Relaxed structures: Fm-3m VN(100) on I41/amd Mo2N(100)

4 cells of VN(100) on 1 of Mo2N(100), with [001] along [010]; the film is strained by +3.8% and −3.5% in the plane and +0.3% along its normal. The learned potential PET-MAD placed the film on the substrate, for up to three pairs of terminations. DFT then relaxed up to 6 Å on each side of the interface, with the rest of the substrate held and the rest of the film rigid, and the same atoms of each slab alone.

The interface (24 Mo, 36 N and 24 V atoms), relaxed in r2SCAN+rVV10:
84
Lattice="4.2552 0 0 0 7.9133 0 0 0 38.4" pbc="T T F"
N 2.127 0.152 7.622
N 4.254 5.768 7.621
Mo 2.128 5.973 7.913
Mo 4.254 7.864 7.916
Mo 2.127 2.135 8.021
Mo 0.002 3.792 8.02
Mo 4.251 6.005 9.874
Mo 2.131 7.835 9.871
Mo 0.001 1.75 10.013
N 2.127 2.045 10.007
N 0 3.882 10.005
Mo 2.13 4.178 10.009
N 4.249 5.954 12.023
N 2.126 7.891 12.022
Mo 0.003 0.13 12.115
Mo 2.127 2.078 12.109
Mo 0.001 3.855 12.11
Mo 2.127 5.805 12.114
Mo 4.254 1.889 14.199
N 2.127 1.976 14.22
N 0.002 3.958 14.217
Mo 2.13 4.045 14.201
Mo 0.008 6.019 14.19
Mo 2.121 7.829 14.189
Mo 0.001 0.129 16.304
Mo 2.128 5.808 16.296
N 4.254 5.964 16.305
N 2.131 7.889 16.307
Mo 2.129 2.058 16.365
Mo 4.254 3.883 16.361
Mo 4.247 1.841 18.343
Mo 2.136 4.101 18.338
N 2.117 1.967 18.503
N 0.013 3.974 18.498
Mo 4.24 6.063 18.467
Mo 2.146 7.789 18.467
V 2.084 5.949 20.439
N 4.181 1.974 20.488
N 2.227 3.974 20.472
V 0.046 7.907 20.462
N 2.123 0.024 20.558
N 0.008 5.921 20.56
V 1.957 2.046 20.67
V 0.192 3.911 20.674
N 4.215 0.006 22.536
V 1.953 3.954 22.519
N 2.165 5.935 22.516
V 0.166 1.995 22.551
N 2.239 1.968 22.581
N 4.131 3.97 22.596
V 0.127 5.948 22.685
V 1.991 7.892 22.677
V 1.98 1.982 24.547
N 2.25 0.01 24.619
N 4.186 1.97 24.59
V 0.13 3.961 24.605
N 2.17 3.97 24.583
N 4.086 5.936 24.621
V 1.908 5.96 24.582
V 0.186 7.898 24.623
V 2.052 0.004 26.609
N 4.179 0.004 26.609
N 2.052 1.983 26.609
V 4.179 1.983 26.609
V 2.052 3.961 26.609
N 4.179 3.961 26.609
N 2.052 5.939 26.609
V 4.179 5.939 26.609
N 2.202 0 28.634
N 0.074 1.979 28.634
N 2.202 3.957 28.634
N 0.074 5.935 28.634
V 0.116 0.001 28.738
V 2.244 1.979 28.738
V 0.116 3.957 28.738
V 2.244 5.936 28.738
V 1.936 0.004 30.541
V 4.064 1.982 30.541
V 1.936 3.961 30.541
V 4.064 5.939 30.541
N 4.133 0.003 30.791
N 2.005 1.981 30.791
N 4.133 3.959 30.791
N 2.005 5.937 30.791

The strained slab of Fm-3m VN(100) alone (24 N and 24 V atoms), relaxed in r2SCAN+rVV10:
48
Lattice="4.2552 0 0 0 7.9133 0 0 0 24" pbc="T T F"
N 2.161 0.009 6.762
N 0.102 1.987 6.791
N 2.161 3.965 6.762
N 0.102 5.943 6.791
V 4.176 0.009 7.045
V 2.323 1.987 7.034
V 4.176 3.965 7.045
V 2.323 5.944 7.034
V 2.368 0.008 8.838
V 2.368 3.965 8.838
N 2.116 1.987 8.945
V 4.175 1.986 8.861
N 2.115 5.943 8.945
V 4.175 5.943 8.861
N 0.172 0.008 8.978
N 0.172 3.965 8.978
N 2.302 0.008 10.944
N 2.302 3.965 10.944
N 0.066 1.987 10.962
V 2.18 1.987 11.042
N 0.066 5.944 10.962
V 2.179 5.943 11.042
V 0.292 0.009 11.101
V 0.292 3.965 11.101
V 2.016 0.009 13.013
N 4.144 0.009 13.013
N 2.016 1.987 13.013
V 4.144 1.987 13.013
V 2.016 3.966 13.013
N 4.144 3.966 13.013
N 2.016 5.944 13.013
V 4.144 5.944 13.013
N 2.167 0.005 15.038
N 0.039 1.983 15.038
N 2.167 3.962 15.038
N 0.039 5.94 15.038
V 0.081 0.005 15.141
V 2.208 1.984 15.141
V 0.081 3.962 15.141
V 2.208 5.94 15.141
V 1.901 0.009 16.945
V 4.029 1.987 16.945
V 1.901 3.965 16.945
V 4.029 5.944 16.945
N 4.098 0.007 17.195
N 1.97 1.986 17.195
N 4.098 3.964 17.195
N 1.97 5.942 17.195
